Relaxed point defects in SrZnO2 (P3121)

Each is one defect in a periodic cell, named by the atoms that it adds and removes. Nearby atoms may have rearranged, and its site needn't be the most stable one. Unless it was free, the lattice is the bulk crystal's, which may come from another functional.

O in place of one Sr atom (O37Sr17Zn18, charge +1, atomic moments summing to 0.9 μB), loosely relaxed in r2SCAN:
72
Lattice="8.5207 4.9194 0 0 9.8389 0 0 0 13.0345" pbc="T T T"
Sr 1.896 3.333 0.022
Sr 4.615 8.017 0.001
Sr 7.578 12.913 0.078
O 0.74 5.479 0.218
O 6.554 5.366 0.285
O 3.496 10.178 0.872
Zn 7.361 6.94 0.988
Zn 1.706 6.997 1.099
Zn 4.462 11.878 1.207
O 0.437 2.543 1.818
O 3.451 6.701 1.806
O 6.212 11.876 1.927
O 2.727 9.775 2.075
Sr 4.995 4.885 2.156
Sr 7.777 9.858 2.188
O 6.23 7.796 2.41
O 3.428 3.086 2.518
O 0.45 7.296 2.547
Zn 4.467 7.75 3.119
O 3.617 9.565 3.177
Zn 1.703 2.863 3.256
Zn 7.354 12.726 3.365
O 6.542 4.478 4.057
O 0.745 4.347 4.154
Sr 1.891 6.502 4.31
Sr 7.576 6.751 4.274
Sr 4.584 11.638 4.347
O 4.367 6.644 4.723
O 1.49 1.617 4.76
O 6.98 11.408 4.844
Zn 5.159 4.991 5.413
Zn 2.147 9.882 5.457
Zn 7.937 9.896 5.488
O 1.508 8.244 6.041
O 4.177 3.5 6.135
O 7.228 8.278 6.258
Sr 1.742 3.258 6.561
O 3.726 10.291 6.624
Sr 7.551 13.11 6.563
Sr 4.804 8.071 6.672
O 6.352 5.428 6.935
O 0.737 5.474 6.937
Zn 4.523 11.874 7.458
Zn 7.401 6.849 7.646
Zn 1.679 6.981 7.602
O 6.238 11.871 8.332
O 0.614 1.852 8.418
O 3.391 7.09 8.455
Sr 4.698 4.934 8.697
Sr 7.598 9.837 8.706
Sr 2.185 9.843 8.755
O 3.393 2.776 8.936
O 6.254 7.787 9.048
O 0.612 7.986 8.976
Zn 7.395 12.812 9.728
Zn 1.682 2.872 9.787
Zn 4.552 7.822 9.931
O 6.354 4.394 10.449
O 0.753 4.373 10.465
Sr 4.8 11.623 10.722
Sr 7.58 6.535 10.806
Sr 1.754 6.594 10.834
O 3.764 9.382 10.802
O 7.22 11.379 11.118
O 4.196 6.34 11.234
O 1.537 1.566 11.316
Zn 7.946 9.779 11.913
Zn 5.166 4.85 11.961
Zn 2.226 9.825 12.059
O 7.022 8.234 12.532
O 1.463 8.219 12.614
O 4.369 3.221 12.673

O in place of one Zn atom (O37Sr18Zn17, charge +2), loosely relaxed in r2SCAN:
72
Lattice="8.5207 4.9194 0 0 9.8389 0 0 0 13.0345" pbc="T T T"
O 6.449 5.469 0.273
O 3.661 10.312 0.322
O 0.791 5.389 0.362
Zn 1.675 6.908 1.122
Zn 7.378 6.902 1.117
Zn 4.548 11.777 1.141
O 3.497 6.851 1.725
O 0.637 1.936 1.845
O 6.34 11.936 1.77
Sr 4.822 4.795 2.106
Sr 7.588 9.862 2.162
Sr 2.116 9.794 2.258
O 3.464 2.73 2.645
O 0.676 7.787 2.597
O 6.349 7.76 2.563
Zn 1.675 3 3.082
Zn 4.532 7.694 3.144
Zn 7.386 12.794 3.237
O 3.978 9.318 3.888
O 6.385 4.379 4.027
O 0.776 4.259 4.103
Sr 1.785 6.558 4.405
Sr 7.428 6.563 4.407
Sr 4.7 11.518 4.542
O 4.205 6.42 4.645
O 7.176 11.391 4.66
O 1.346 1.128 4.811
Zn 5.063 4.921 5.442
Zn 7.878 9.824 5.415
O 2.089 9.885 5.385
O 1.274 8.861 5.862
O 7.174 8.288 6.233
O 4.199 3.456 6.283
Sr 4.697 8.238 6.308
Sr 1.778 3.251 6.446
Sr 7.468 13.055 6.516
O 0.776 5.557 6.739
O 6.458 5.423 6.813
O 3.901 10.409 6.958
Zn 7.374 6.871 7.654
Zn 4.521 11.981 7.749
Zn 1.709 6.741 7.798
O 3.475 7.129 8.177
O 0.676 2.052 8.269
O 6.325 11.876 8.345
Sr 2.09 9.868 8.603
Sr 4.82 5.048 8.718
Sr 7.594 9.784 8.676
O 0.611 7.863 8.938
O 6.323 7.72 9.11
O 3.5 2.98 9.179
Zn 4.522 7.89 9.729
Zn 1.677 2.923 9.759
Zn 7.391 12.768 9.762
O 0.759 4.437 10.489
O 6.441 4.388 10.531
O 3.634 9.366 10.524
Sr 7.524 6.581 10.935
Sr 1.785 6.65 10.957
Sr 4.716 11.573 10.96
O 4.222 6.411 11.091
O 1.446 1.525 11.175
O 7.204 11.402 11.199
Zn 5.084 4.911 11.926
Zn 2.31 9.847 11.948
Zn 7.983 9.835 11.954
O 1.474 8.319 12.742
O 4.271 3.412 12.799
O 7.158 8.317 12.75
Sr 4.68 8.079 12.944
Sr 1.831 3.182 12.963
Sr 7.54 13.113 13.006

O in place of one Zn atom (O37Sr18Zn17, charge -2), loosely relaxed in r2SCAN:
72
Lattice="8.5207 4.9194 0 0 9.8389 0 0 0 13.0345" pbc="T T T"
Sr 1.857 3.247 0.088
O 3.555 10.499 0.125
O 6.6 5.403 0.23
Sr 4.501 8.215 0.188
O 0.635 5.421 0.519
Zn 7.383 6.909 1.108
Zn 1.64 6.89 1.226
Zn 4.515 11.771 1.177
O 6.34 12.062 1.674
O 0.623 2.055 1.839
O 3.444 6.724 1.877
Sr 4.963 4.746 2.04
Sr 7.287 9.785 2.277
Sr 2.063 10.003 2.344
O 3.416 2.944 2.481
O 0.61 7.986 2.568
O 6.364 7.468 2.686
O 4.552 9.852 2.676
Zn 1.661 3.093 3.266
Zn 4.601 7.394 3.339
Zn 7.311 12.714 3.269
O 0.638 4.559 3.946
O 3.914 9.148 3.876
O 6.454 4.418 4.048
Sr 7.758 6.466 4.43
Sr 1.741 6.715 4.408
O 1.695 1.693 4.633
Sr 4.326 11.445 4.643
O 6.979 11.348 4.682
O 4.081 6.365 4.893
Zn 7.877 9.816 5.445
Zn 5.155 4.89 5.452
O 7.085 8.199 6.088
O 1.392 8.208 6.287
O 4.267 3.465 6.389
Sr 4.621 8.115 6.536
Sr 7.484 12.991 6.493
Sr 1.831 3.215 6.556
O 0.628 5.322 6.948
O 6.534 5.39 6.867
O 3.852 10.31 6.907
Zn 1.634 6.821 7.628
Zn 7.344 6.959 7.633
Zn 4.488 11.822 7.793
O 0.615 2.005 8.327
Sr 1.917 9.732 8.289
O 3.405 6.85 8.427
O 6.298 11.967 8.4
Sr 4.839 4.874 8.624
Sr 7.603 9.931 8.84
O 6.247 7.884 9.03
O 3.414 2.936 9.197
O 0.626 7.697 9.16
Zn 4.472 7.909 9.783
Zn 7.373 12.817 9.826
Zn 1.605 2.816 9.855
O 3.452 9.431 10.333
O 6.451 4.507 10.481
O 0.723 4.391 10.634
Sr 1.954 6.557 10.857
Sr 7.364 6.739 10.994
Sr 4.621 11.548 10.993
O 7.077 11.387 11.238
O 4.402 6.614 11.311
O 1.232 1.579 11.365
Zn 2.184 9.836 11.829
Zn 5.149 4.946 11.926
Zn 7.939 9.876 12.072
O 4.266 3.485 12.737
O 1.646 8.195 12.7
O 6.933 8.426 12.863
Sr 7.684 13.079 13.002

O in place of one Zn atom (O37Sr18Zn17, charge -4), loosely relaxed in r2SCAN:
72
Lattice="8.5207 4.9194 0 0 9.8389 0 0 0 13.0345" pbc="T T T"
O 3.386 10.697 0.022
Sr 4.505 8.435 0.057
Sr 1.903 3.075 0.152
O 6.531 5.483 0.331
O 0.841 5.394 0.371
Zn 1.673 6.931 1.171
Zn 7.37 6.937 1.233
Zn 4.587 11.63 1.314
O 6.427 12.152 1.572
O 3.504 6.978 1.74
O 0.623 1.957 1.973
O 4.787 9.859 2.239
Sr 4.861 4.979 2.296
Sr 7.295 9.828 2.267
O 3.441 2.963 2.446
Sr 2.177 9.91 2.421
O 0.624 7.976 2.51
O 6.379 7.446 2.832
Zn 4.579 8.015 3.158
Zn 7.313 12.71 3.209
Zn 1.732 3.091 3.32
O 0.725 4.583 3.975
O 6.606 4.379 4.143
Sr 1.814 6.889 4.421
O 3.37 8.812 4.386
Sr 7.822 6.455 4.473
O 4.064 6.078 4.623
O 6.948 11.258 4.586
O 1.772 1.731 4.729
Sr 4.294 11.076 4.674
Zn 5.148 4.811 5.445
Zn 7.915 9.789 5.417
O 7.043 8.201 6.07
O 4.394 3.271 6.314
Sr 4.557 7.906 6.353
O 1.19 8.182 6.438
Sr 7.333 12.942 6.401
Sr 1.937 3.338 6.54
O 6.462 5.395 6.897
O 0.536 5.302 7.022
O 4.05 10.132 7.083
Zn 7.356 6.968 7.6
Zn 1.533 6.79 7.744
Zn 4.497 11.791 7.816
O 0.671 1.989 8.172
Sr 1.934 9.707 8.266
O 3.401 6.757 8.356
O 6.295 12.079 8.475
Sr 4.947 4.868 8.733
Sr 7.431 9.914 8.81
O 3.363 2.992 9.115
O 6.26 7.786 9.052
O 0.741 7.683 9.363
Zn 4.42 7.908 9.668
Zn 1.536 2.813 9.771
Zn 7.452 12.803 9.893
O 3.543 9.477 10.333
O 0.577 4.352 10.512
O 6.539 4.496 10.612
Sr 1.985 6.399 10.995
Sr 4.588 11.674 11
Sr 7.311 6.796 11.061
O 1.155 1.561 11.249
O 4.452 6.669 11.245
O 7.032 11.362 11.279
Zn 2.138 9.84 11.726
Zn 5.129 5.049 12.026
Zn 7.977 9.881 12.083
O 4.135 3.597 12.587
O 1.608 8.223 12.616
O 6.995 8.452 12.948
Sr 7.67 13.224 12.94

O in place of one Zn atom (O37Sr18Zn17, charge +1, atomic moments summing to 0.9 μB), loosely relaxed in r2SCAN:
72
Lattice="8.5207 4.9194 0 0 9.8389 0 0 0 13.0345" pbc="T T T"
O 6.454 5.454 0.292
O 3.649 10.313 0.333
O 0.78 5.387 0.371
Zn 1.671 6.914 1.125
Zn 7.402 6.894 1.12
Zn 4.536 11.78 1.156
O 3.503 6.856 1.695
O 6.346 11.917 1.746
O 0.691 1.972 1.789
Sr 4.825 4.814 2.121
Sr 7.574 9.837 2.152
Sr 2.098 9.802 2.266
O 6.381 7.717 2.59
O 0.67 7.792 2.607
O 3.487 2.748 2.679
Zn 1.682 3.025 3.061
Zn 4.539 7.708 3.125
Zn 7.368 12.769 3.221
O 3.964 9.33 3.869
O 0.783 4.27 4.108
O 6.392 4.358 4.05
Sr 7.422 6.547 4.439
Sr 1.778 6.58 4.41
O 4.195 6.406 4.619
Sr 4.686 11.488 4.56
O 7.159 11.375 4.652
O 1.322 1.112 4.791
Zn 5.034 4.917 5.439
Zn 7.885 9.831 5.422
O 2.071 9.865 5.4
O 1.262 8.817 5.925
O 7.163 8.305 6.239
O 4.197 3.439 6.276
Sr 4.686 8.228 6.295
Sr 1.778 3.247 6.43
Sr 7.431 13.09 6.473
O 0.793 5.566 6.736
O 6.426 5.455 6.813
O 3.911 10.358 6.995
Zn 7.364 6.891 7.662
Zn 1.701 6.79 7.793
Zn 4.52 11.958 7.753
O 0.676 2.06 8.245
O 3.492 7.104 8.166
O 6.356 11.915 8.31
Sr 2.082 9.88 8.61
Sr 4.821 5.027 8.734
Sr 7.582 9.814 8.688
O 0.665 7.865 9.008
O 6.337 7.745 9.129
O 3.513 2.983 9.2
Zn 1.676 2.923 9.739
Zn 4.523 7.888 9.712
Zn 7.397 12.776 9.748
O 0.758 4.436 10.49
O 6.467 4.403 10.548
O 3.641 9.356 10.533
Sr 7.532 6.592 10.95
Sr 1.801 6.637 10.96
Sr 4.711 11.558 10.965
O 4.24 6.406 11.084
O 1.45 1.524 11.167
O 7.18 11.389 11.179
Zn 5.097 4.913 11.935
Zn 2.299 9.843 11.953
Zn 7.976 9.836 11.953
O 1.463 8.306 12.724
O 4.28 3.409 12.802
O 7.138 8.321 12.752
Sr 1.842 3.204 12.929
Sr 4.677 8.095 12.926
Sr 7.542 13.105 12.978

O in place of one Zn atom (O37Sr18Zn17, charge -1, atomic moments summing to 0.9 μB), loosely relaxed in r2SCAN:
72
Lattice="8.5207 4.9194 0 0 9.8389 0 0 0 13.0345" pbc="T T T"
Sr 1.834 3.253 0.039
O 3.558 10.495 0.118
O 6.599 5.404 0.238
Sr 4.503 8.198 0.17
O 0.623 5.416 0.54
Zn 7.395 6.9 1.125
Zn 1.644 6.878 1.229
Zn 4.516 11.775 1.156
O 6.327 12.079 1.693
O 0.647 2.041 1.852
O 3.445 6.725 1.883
Sr 4.977 4.759 2.051
Sr 7.266 9.784 2.282
Sr 2.094 9.947 2.267
O 3.411 2.922 2.502
O 0.624 7.977 2.579
O 6.366 7.45 2.701
O 4.568 9.855 2.661
Zn 1.67 3.098 3.222
Zn 4.591 7.406 3.342
Zn 7.328 12.728 3.269
O 3.921 9.176 3.865
O 0.647 4.479 3.981
O 6.448 4.41 4.067
Sr 7.728 6.467 4.442
Sr 1.724 6.689 4.413
O 1.743 1.714 4.601
Sr 4.402 11.462 4.615
O 7.014 11.34 4.67
O 4.071 6.386 4.906
Zn 5.153 4.918 5.469
Zn 7.862 9.806 5.461
O 7.074 8.201 6.101
O 1.392 8.233 6.287
O 4.282 3.468 6.38
Sr 4.602 8.161 6.529
Sr 7.457 12.981 6.511
Sr 1.859 3.25 6.578
O 0.647 5.357 6.917
O 6.538 5.392 6.877
O 3.776 10.361 6.869
Zn 1.643 6.837 7.624
Zn 7.335 6.962 7.646
Zn 4.477 11.832 7.781
O 0.618 2.033 8.312
Sr 1.906 9.747 8.343
O 3.402 6.876 8.408
O 6.28 11.92 8.402
Sr 4.835 4.893 8.64
Sr 7.624 9.912 8.845
O 6.248 7.882 9.043
O 0.601 7.692 9.13
O 3.407 2.942 9.179
Zn 4.474 7.908 9.784
Zn 7.355 12.797 9.823
Zn 1.604 2.827 9.851
O 3.452 9.424 10.34
O 6.441 4.481 10.492
O 0.74 4.394 10.656
Sr 1.936 6.578 10.861
Sr 7.362 6.722 10.996
Sr 4.621 11.547 10.977
O 7.084 11.374 11.236
O 1.233 1.567 11.34
O 4.386 6.586 11.294
Zn 2.183 9.833 11.83
Zn 5.148 4.936 11.939
Zn 7.936 9.869 12.083
O 1.646 8.204 12.72
O 4.256 3.482 12.762
O 6.947 8.408 12.876
Sr 7.684 13.071 13.001

O in place of one Zn atom (O37Sr18Zn17, charge -3, atomic moments summing to 0.9 μB), loosely relaxed in r2SCAN:
72
Lattice="8.5207 4.9194 0 0 9.8389 0 0 0 13.0345" pbc="T T T"
Sr 1.925 3.111 0.141
Sr 4.493 8.356 0.056
O 3.408 10.635 0.094
O 6.525 5.457 0.328
O 0.803 5.373 0.396
Zn 1.65 6.916 1.162
Zn 7.376 6.927 1.18
Zn 4.577 11.672 1.267
O 6.416 12.025 1.62
O 3.467 6.95 1.792
O 0.625 2.021 1.924
Sr 4.882 4.938 2.261
O 4.718 9.808 2.316
Sr 7.359 9.788 2.258
Sr 2.101 9.937 2.382
O 3.467 2.908 2.536
O 0.601 7.955 2.515
O 6.386 7.482 2.769
Zn 4.599 7.935 3.211
Zn 7.306 12.666 3.24
Zn 1.708 3.087 3.326
O 0.744 4.614 3.97
O 6.574 4.361 4.117
O 3.396 8.902 4.313
Sr 1.859 6.848 4.372
Sr 7.765 6.464 4.465
O 4.225 6.261 4.574
O 6.927 11.261 4.627
O 1.704 1.725 4.726
Sr 4.281 11.21 4.656
Zn 5.152 4.86 5.433
Zn 7.93 9.811 5.424
O 7.064 8.224 6.093
O 4.313 3.387 6.328
Sr 4.576 8.001 6.407
O 1.303 8.182 6.36
Sr 7.411 12.968 6.404
Sr 1.872 3.296 6.568
O 6.488 5.4 6.873
O 0.559 5.31 7.02
O 3.997 10.217 7.031
Zn 7.353 6.967 7.61
Zn 1.567 6.799 7.697
Zn 4.501 11.843 7.792
O 0.646 1.965 8.244
Sr 1.95 9.711 8.271
O 3.412 6.806 8.354
O 6.302 12.082 8.425
Sr 4.917 4.885 8.701
Sr 7.445 9.921 8.807
O 6.256 7.789 9.062
O 3.386 2.983 9.162
O 0.704 7.716 9.276
Zn 4.434 7.89 9.708
Zn 1.554 2.823 9.795
Zn 7.426 12.816 9.862
O 3.534 9.443 10.377
O 0.605 4.365 10.522
O 6.493 4.477 10.605
Sr 1.93 6.451 10.936
Sr 7.34 6.756 11.036
Sr 4.603 11.621 11.003
O 7.049 11.357 11.243
O 1.204 1.582 11.299
O 4.389 6.593 11.252
Zn 2.138 9.832 11.762
Zn 5.111 4.992 12.024
Zn 7.966 9.867 12.066
O 1.574 8.216 12.623
O 4.278 3.483 12.757
O 6.969 8.434 12.901
Sr 7.621 13.164 12.967

Sr in place of one O atom (O35Sr19Zn18, charge +2), relaxed in r2SCAN:
72
Lattice="8.5207 4.9194 0 0 9.8389 0 0 0 13.0345" pbc="T T T"
Sr 2.023 3.043 0.028
Sr 7.47 12.911 0.112
O 1.017 5.306 0.171
O 3.484 10.416 0.297
O 6.599 5.292 0.4
Zn 1.686 6.865 1.047
Zn 7.327 6.874 1.087
Zn 4.536 11.722 1.206
O 3.497 6.88 1.566
O 0.535 2.035 1.928
Sr 7.973 9.656 1.868
Sr 4.814 4.907 2.004
Sr 1.818 9.739 1.997
O 6.137 11.364 2.207
O 3.322 3.024 2.401
O 0.47 7.59 2.482
O 6.201 7.745 2.653
Zn 4.215 7.572 3.18
Zn 1.63 2.96 3.311
Zn 7.293 12.534 3.414
O 3.511 9.331 3.698
O 6.316 4.3 3.942
O 0.488 4.33 4.052
Sr 5.838 9.66 4.074
Sr 7.703 6.441 4.262
Sr 4.376 12.13 4.442
Sr 1.529 6.532 4.586
O 1.678 1.663 4.822
O 4.016 6.454 4.753
O 7.256 11.392 5.06
Zn 2.486 9.816 5.329
Zn 5.169 5.072 5.404
Zn 7.999 9.519 5.819
O 4.362 3.609 6.389
O 1.627 8.432 6.364
O 4.171 10.311 6.367
O 6.532 5.742 6.66
Sr 4.552 7.897 6.748
Sr 7.589 13.225 6.672
Sr 1.956 3.233 6.768
O 0.889 5.421 6.915
Zn 7.43 7.369 7.336
Zn 4.677 11.723 7.539
Zn 1.702 6.924 7.748
O 0.499 1.992 8.369
O 6.304 12.096 8.439
O 3.437 6.761 8.531
Sr 4.873 4.76 8.639
Sr 1.973 9.889 8.704
Sr 7.644 10.06 8.807
O 3.393 2.613 8.929
O 6.235 8.013 8.872
O 0.645 7.85 9.126
Zn 1.675 2.885 9.772
Zn 4.581 7.796 9.825
Zn 7.443 12.83 9.939
O 0.846 4.464 10.402
O 6.487 4.518 10.485
O 3.604 9.306 10.526
Sr 7.524 6.706 10.714
Sr 1.978 6.618 10.925
Sr 4.696 11.506 10.87
O 1.421 1.524 11.18
O 7.138 11.321 11.24
O 4.439 6.521 11.331
Zn 2.225 9.781 11.884
Zn 8.12 9.776 11.865
Zn 5.265 4.925 11.971
O 1.346 8.32 12.743
O 7.198 8.325 12.749
O 4.559 3.301 12.787
Sr 4.731 8.277 13.011

Sr in place of one O atom (O35Sr19Zn18, charge +4), loosely relaxed in r2SCAN:
72
Lattice="8.5207 4.9194 0 0 9.8389 0 0 0 13.0345" pbc="T T T"
Sr 1.944 3.122 0.045
O 3.564 10.424 0.192
O 0.932 5.375 0.281
O 6.544 5.529 0.305
Zn 1.688 6.95 1.022
Zn 4.595 11.756 1.043
Zn 7.324 7.023 1.212
O 3.48 6.962 1.796
O 6.318 11.806 1.818
Sr 4.771 4.845 1.868
O 0.552 1.962 1.984
Sr 2.023 9.847 2.019
Sr 7.849 9.896 2.09
O 3.327 2.924 2.333
O 0.627 7.797 2.557
O 6.544 7.976 2.922
Zn 4.653 7.824 3.002
Zn 7.366 12.707 3.232
Zn 1.668 2.892 3.314
O 3.797 9.46 3.775
O 6.223 4.283 3.861
O 1.032 4.56 4.079
Sr 2.22 6.769 4.088
Sr 7.727 6.178 4.19
Sr 4.562 11.977 4.207
O 7.026 11.315 4.746
O 1.62 1.543 4.826
O 4.602 6.779 4.78
Sr 5.829 9.22 5.03
Zn 5.131 5.009 5.357
Zn 2.533 9.764 5.364
Zn 8.506 10.334 5.365
O 4.276 3.522 6.235
O 1.751 8.113 6.173
Sr 1.87 3.27 6.634
O 4.084 10.075 6.648
Sr 7.599 13.082 6.63
O 6.572 5.495 6.65
Sr 4.24 7.644 7.006
O 0.456 5.284 7.142
Zn 4.561 11.72 7.486
Zn 1.506 6.798 7.764
Zn 7.313 6.652 7.886
O 0.548 2.045 8.296
O 6.223 12.051 8.364
Sr 4.798 4.594 8.654
O 3.178 6.46 8.666
Sr 2.008 9.944 8.705
O 6.055 7.768 8.83
O 3.311 2.611 8.889
O 0.544 7.982 8.961
Sr 7.368 9.889 8.951
Zn 1.621 2.943 9.769
Zn 7.372 12.839 9.834
Zn 4.428 7.617 9.896
O 0.617 4.354 10.52
O 6.487 4.57 10.458
O 3.641 9.282 10.452
Sr 1.775 6.548 10.895
Sr 4.625 11.525 10.882
Sr 7.542 6.702 11.071
O 1.436 1.534 11.162
O 7.119 11.379 11.172
O 4.199 6.466 11.406
Zn 2.251 9.796 11.831
Zn 5.187 4.938 11.888
Zn 7.99 9.876 12.026
O 4.428 3.39 12.698
O 1.42 8.335 12.706
Sr 4.637 8.253 12.935
O 7.075 8.445 12.901
Sr 7.492 13.094 13.008

Sr in place of one O atom (O35Sr19Zn18, charge -2), loosely relaxed in r2SCAN:
72
Lattice="8.5207 4.9194 0 0 9.8389 0 0 0 13.0345" pbc="T T T"
O 6.277 5.509 0.35
O 3.654 10.331 0.35
O 0.833 5.37 0.393
Zn 1.658 6.981 1.01
Zn 4.484 11.955 0.955
Zn 7.274 6.928 1.179
O 6.284 12.037 1.566
O 0.55 1.742 1.824
O 3.41 7.226 1.82
Sr 7.461 9.932 1.846
Sr 4.54 5.004 2.001
O 3.3 2.932 2.336
O 0.539 8.084 2.317
Sr 2.261 9.864 2.275
O 6.449 7.743 2.881
Zn 7.286 12.898 3.075
Zn 1.543 2.986 3.15
Zn 4.553 7.748 3.356
O 0.521 4.503 3.553
O 6.093 4.438 3.779
Sr 7.816 6.095 4.167
Sr 1.52 6.598 4.24
O 4.193 9.481 4.177
Sr 4.621 11.923 4.221
O 1.781 1.483 4.51
O 7.076 11.639 4.529
O 3.949 6.445 4.7
Sr 6.981 9.39 4.779
Zn 5.024 5.006 5.39
Zn 2.524 9.723 5.367
O 1.33 8.359 5.979
O 4.466 3.329 6.311
Sr 4.584 7.933 6.643
Sr 7.406 13.047 6.568
Sr 2.089 2.662 6.712
Zn 0.492 4.969 6.739
O 6.356 5.594 6.73
O 3.527 10.213 6.988
Zn 7.512 7.252 7.263
Zn 1.606 6.93 7.496
Zn 4.68 11.584 7.636
O 1.684 4.715 8.389
O 3.321 7.109 8.393
O 0.468 1.762 8.462
O 6.309 11.911 8.496
Sr 4.494 4.808 8.56
O 6.226 7.878 8.878
Sr 2.031 9.803 8.934
O 3.438 2.542 9.041
O 0.591 7.824 8.993
Sr 7.497 9.889 9.096
Zn 1.622 3.032 9.591
Zn 4.536 7.828 9.763
Zn 7.41 12.9 9.803
O 6.385 4.504 10.463
Sr 1.785 6.355 10.633
Sr 7.575 6.665 10.609
O 3.84 9.377 10.654
O 0.546 4.065 10.835
Sr 4.727 11.611 10.902
O 4.17 6.393 11.087
O 1.392 1.373 11.177
O 7.212 11.475 11.265
Zn 5.096 4.933 11.877
Zn 2.333 9.792 11.973
Zn 7.925 9.903 12.082
O 1.549 8.117 12.436
O 4.083 3.47 12.588
Sr 4.577 8.091 12.833
O 6.989 8.412 12.907
Sr 1.683 3.065 12.957
Sr 7.662 13.306 12.979

Sr in place of one O atom (O35Sr19Zn18, charge +3, atomic moments summing to 0.5 μB), relaxed in r2SCAN:
72
Lattice="8.5207 4.9194 0 0 9.8389 0 0 0 13.0345" pbc="T T T"
Sr 2.057 3.08 0.06
O 1.019 5.32 0.148
Sr 7.47 12.931 0.078
O 6.63 5.371 0.289
O 3.505 10.406 0.302
Zn 1.692 6.881 1.012
Zn 7.298 6.912 1.143
Zn 4.54 11.705 1.22
O 3.489 6.833 1.585
Sr 4.844 4.879 1.946
Sr 7.994 9.698 1.861
O 0.523 2.069 1.95
Sr 1.801 9.771 1.971
O 6.152 11.384 2.196
O 3.329 3.024 2.412
O 0.464 7.618 2.446
O 6.226 7.757 2.683
Zn 4.271 7.555 3.145
Zn 1.629 2.976 3.319
Zn 7.293 12.586 3.373
O 3.466 9.281 3.69
O 6.307 4.336 3.913
O 0.572 4.433 4.047
Sr 5.777 9.696 3.999
Sr 7.698 6.43 4.287
Sr 1.668 6.671 4.456
Sr 4.363 12.141 4.461
O 1.666 1.691 4.839
O 4.085 6.505 4.766
O 7.141 11.472 5.026
Zn 2.472 9.828 5.326
Zn 5.134 5.039 5.37
Zn 8.06 9.839 5.653
O 1.588 8.406 6.292
O 4.332 3.622 6.403
O 4.131 10.285 6.411
O 6.531 5.736 6.589
Sr 4.646 7.89 6.74
Sr 7.59 13.217 6.688
Sr 1.919 3.257 6.759
O 0.806 5.405 6.989
Zn 4.664 11.724 7.542
Zn 1.683 6.941 7.707
Zn 7.397 6.859 7.793
O 0.626 1.923 8.358
O 6.305 12.056 8.422
O 3.433 6.804 8.473
Sr 4.756 4.722 8.69
Sr 2.101 9.847 8.651
Sr 7.604 10 8.818
O 6.262 7.915 8.934
O 3.397 2.593 8.953
O 0.647 7.906 9.076
Zn 1.683 2.849 9.819
Zn 4.562 7.747 9.843
Zn 7.445 12.837 9.893
O 0.825 4.436 10.383
O 6.447 4.503 10.451
O 3.656 9.301 10.54
Sr 1.899 6.622 10.902
Sr 4.734 11.498 10.893
Sr 7.532 6.621 10.988
O 7.187 11.333 11.208
O 1.427 1.549 11.259
O 4.351 6.467 11.312
Zn 5.215 4.898 11.939
Zn 2.25 9.79 11.873
Zn 8.115 9.763 11.861
O 1.356 8.334 12.726
O 4.6 3.294 12.814
O 7.156 8.373 12.796
Sr 4.687 8.251 12.985

Sr in place of one O atom (O35Sr19Zn18, charge -1, atomic moments summing to 0.4 μB), loosely relaxed in r2SCAN:
72
Lattice="8.5207 4.9194 0 0 9.8389 0 0 0 13.0345" pbc="T T T"
O 6.303 5.503 0.324
O 3.636 10.337 0.35
O 0.836 5.369 0.409
Zn 1.658 6.986 1.017
Zn 4.493 11.937 0.97
Zn 7.272 6.927 1.164
O 6.292 11.994 1.573
O 0.549 1.762 1.818
O 3.405 7.219 1.832
Sr 7.485 9.911 1.872
Sr 4.548 5.001 1.981
O 3.316 2.929 2.347
O 0.537 8.079 2.335
Sr 2.244 9.861 2.276
O 6.437 7.74 2.88
Zn 1.558 2.975 3.135
Zn 7.274 12.895 3.063
Zn 4.544 7.744 3.365
O 0.516 4.447 3.641
O 6.102 4.448 3.769
Sr 7.822 6.108 4.158
Sr 1.511 6.588 4.239
O 4.191 9.476 4.185
Sr 4.614 11.927 4.234
O 1.781 1.467 4.504
O 7.063 11.653 4.531
O 3.937 6.442 4.717
Sr 6.949 9.386 4.831
Zn 5.029 5.005 5.372
Zn 2.546 9.726 5.366
O 1.35 8.367 5.973
O 4.436 3.359 6.302
Sr 7.416 13.078 6.544
Sr 4.59 7.931 6.648
Sr 2.072 2.665 6.696
O 6.361 5.622 6.701
Zn 0.513 5.02 6.759
O 3.564 10.235 6.974
Zn 7.512 7.246 7.263
Zn 1.6 6.974 7.501
Zn 4.666 11.634 7.647
O 1.677 4.688 8.36
O 3.318 7.119 8.383
O 6.341 11.884 8.425
O 0.473 1.764 8.457
Sr 4.459 4.83 8.553
O 6.226 7.864 8.866
Sr 2.054 9.814 8.926
O 0.592 7.845 8.998
O 3.443 2.546 9.063
Sr 7.49 9.87 9.104
Zn 1.623 3.028 9.603
Zn 4.538 7.828 9.759
Zn 7.39 12.88 9.777
O 6.362 4.478 10.436
Sr 1.784 6.371 10.637
Sr 7.567 6.642 10.601
O 3.84 9.364 10.664
O 0.556 4.077 10.835
Sr 4.716 11.6 10.928
O 4.171 6.399 11.085
O 1.403 1.372 11.168
O 7.202 11.454 11.241
Zn 5.099 4.937 11.862
Zn 2.323 9.787 11.975
Zn 7.927 9.901 12.092
O 1.538 8.121 12.45
O 4.112 3.475 12.618
Sr 4.578 8.095 12.844
O 6.983 8.427 12.918
Sr 1.698 3.067 12.952
Sr 7.644 13.274 12.97
